Relaxed surfaces of Sr4GeO6 (R-3c)

Miller indices refer to the conventional cell with roughly a = 9.6 Å, c = 11.9 Å. A slab's termination, or an adsorbate's site, needn't be the most stable one. Unless it was free, the lattice is the bulk crystal's, which may come from another functional.

A (21-34) slab (10 Ge, 60 O and 40 Sr atoms), relaxed in r2SCAN with the first 48 atoms held:
110
Lattice="6.8385 0 0 -0.0303 21.6108 0 0 0 27.7088" pbc="T T F"
Ge 6.808 4.337 11.69
Sr 1.672 9.74 11.69
Ge 3.374 15.143 11.69
Sr 5.076 20.546 11.69
O 3 0.143 11.933
Sr 4.183 2.467 11.902
O 1.832 3.752 11.911
O 2.884 17.033 11.905
O 1.512 14.616 12.028
O 0.445 11.784 12.212
Sr 1.657 19.387 12.271
Sr 0.764 1.308 12.482
O 0.359 5.951 12.742
O 6.404 9.211 12.803
Sr 5.999 13.854 13.063
O 6.318 3.378 13.333
Sr 5.076 17.386 13.274
O 5.251 0.546 13.517
O 4.931 11.41 13.634
Sr 2.579 12.695 13.643
O 3.763 15.019 13.612
O 3.849 19.74 13.639
Ge 3.389 0.019 13.854
Sr 5.091 5.422 13.854
Ge 6.793 10.825 13.854
Sr 1.657 16.227 13.854
O 2.899 1.909 14.069
O 2.985 6.63 14.097
Sr 4.168 8.954 14.066
O 1.817 10.239 14.075
O 1.497 21.103 14.192
Sr 1.672 4.263 14.435
O 0.43 18.271 14.376
Sr 0.749 7.795 14.646
O 0.344 12.438 14.906
O 6.389 15.698 14.967
Sr 5.984 20.341 15.227
Sr 5.091 2.262 15.438
O 6.303 9.865 15.497
O 5.236 7.033 15.681
O 3.864 4.616 15.803
O 4.916 17.897 15.798
Sr 2.564 19.182 15.807
O 3.748 21.507 15.776
Sr 1.672 1.103 16.018
Ge 3.374 6.506 16.018
Sr 5.076 11.909 16.018
Ge 6.778 17.312 16.018
O 1.082 1.404 8.159
O 5.838 16.399 8.59
Sr 5.878 1.004 8.937
Sr 4.922 14.292 8.913
O 5.249 20.054 9.095
Sr 2.518 0.001 9.205
Sr 5.043 4.623 9.174
O 4.186 6.996 9.192
Sr 1.677 3.33 9.268
O 1.602 19.094 9.281
O 3.84 2.315 9.386
O 6.357 12.623 9.482
O 3.341 10.101 9.559
Sr 4.102 17.458 9.58
Ge -0.011 19.548 9.722
Ge 3.276 8.376 9.809
O 2.856 15.27 9.811
O 0.328 5.227 10.083
O 1.574 7.925 10.102
Sr 1.644 12.933 10.188
Sr 0.606 16.314 10.256
O 0.365 21.117 10.638
O 6.449 2.713 10.672
Sr 6.133 7.381 10.92
Sr 5.149 11.273 10.965
O 6.355 18.517 11.139
O 5.174 15.674 11.393
O 4.883 4.919 11.497
O 3.823 13.269 11.461
Sr 2.566 6.113 11.608
O 3.833 8.332 11.57
O 2.915 13.317 16.139
Sr 4.182 15.535 16.101
O 2.924 8.38 16.248
O 1.865 16.73 16.212
O 1.573 5.975 16.316
O 0.392 3.131 16.571
Sr 1.599 10.375 16.744
Sr 0.614 14.267 16.789
O 0.299 18.936 17.037
O 6.383 0.531 17.071
Sr 6.143 5.337 17.454
Sr 5.104 8.716 17.52
O 5.173 13.724 17.608
O 6.419 16.422 17.626
O 3.892 6.379 17.898
Ge 3.471 13.273 17.9
Ge 6.758 2.1 17.987
Sr 2.647 4.191 18.129
O 3.406 11.548 18.149
O 0.391 9.025 18.227
O 2.908 19.334 18.322
O 5.145 2.554 18.429
Sr 5.071 18.318 18.441
Sr 4.26 0.036 18.504
O 2.561 14.652 18.517
Sr 1.705 17.025 18.535
O 1.498 1.594 18.615
Sr 1.828 7.358 18.799
Sr 0.869 20.645 18.772
O 0.911 5.251 19.12
O 5.666 20.244 19.551

A (01-12) slab (6 Ge, 36 O and 24 Sr atoms), relaxed in r2SCAN with the first 26 atoms held:
66
Lattice="6.8385 0 0 0 9.6604 0 0 0 29.9226" pbc="T T F"
Sr 1.687 0 12.541
Sr 5.106 1.296 12.541
Sr 1.687 3.534 12.541
Sr 5.106 4.83 12.541
O 3 5.801 13.299
O 6.419 8.689 13.299
O 0.46 1.594 13.922
O 3.879 3.237 13.922
Sr 0.764 6.597 14.312
Sr 4.183 7.893 14.312
O 5.251 5.452 14.896
O 1.832 9.038 14.896
Ge 6.808 0 14.961
O 4.946 0.622 15.027
O 1.527 4.208 15.027
Ge 3.389 4.83 14.961
Sr 2.595 1.767 15.611
Sr 6.014 3.063 15.611
O 2.899 6.424 16
O 6.318 8.067 16
O 0.359 0.971 16.624
O 3.778 3.859 16.624
Sr 5.091 0 17.382
Sr 1.672 4.83 17.382
Sr 5.091 6.126 17.382
Sr 1.672 8.365 17.382
Sr 5.1 6.089 8.083
Sr 1.681 8.402 8.083
O 2.76 0.913 8.559
O 6.179 3.917 8.559
O 0.359 6.496 8.994
O 3.778 7.994 8.994
Sr 0.636 1.852 9.527
Sr 4.056 2.979 9.527
Ge 3.465 0.028 10.05
O 5.209 0.638 9.989
O 1.789 4.192 9.989
Ge 0.046 4.802 10.05
O 4.813 5.506 10.27
O 1.394 8.985 10.27
Sr 2.579 6.557 10.793
Sr 5.998 7.934 10.793
O 2.896 1.611 11.212
O 6.315 3.219 11.212
O 0.36 5.795 11.705
O 3.78 8.695 11.705
O 2.929 1.039 18.177
O 6.348 3.791 18.177
O 0.453 6.39 18.828
O 3.872 8.101 18.828
Ge 3.33 0.087 19.678
O 5.212 0.619 19.729
Sr 0.727 1.787 19.682
Sr 4.147 3.043 19.682
O 1.792 4.211 19.729
Ge 6.75 4.743 19.678
O 5.059 5.561 19.973
O 1.64 8.93 19.973
Sr 2.594 6.477 20.444
Sr 6.013 8.013 20.444
O 2.93 1.209 21.047
O 6.349 3.621 21.047
O 0.681 7.015 22.124
O 4.1 7.476 22.124
Sr 5.67 5.645 22.471
Sr 2.251 8.846 22.471
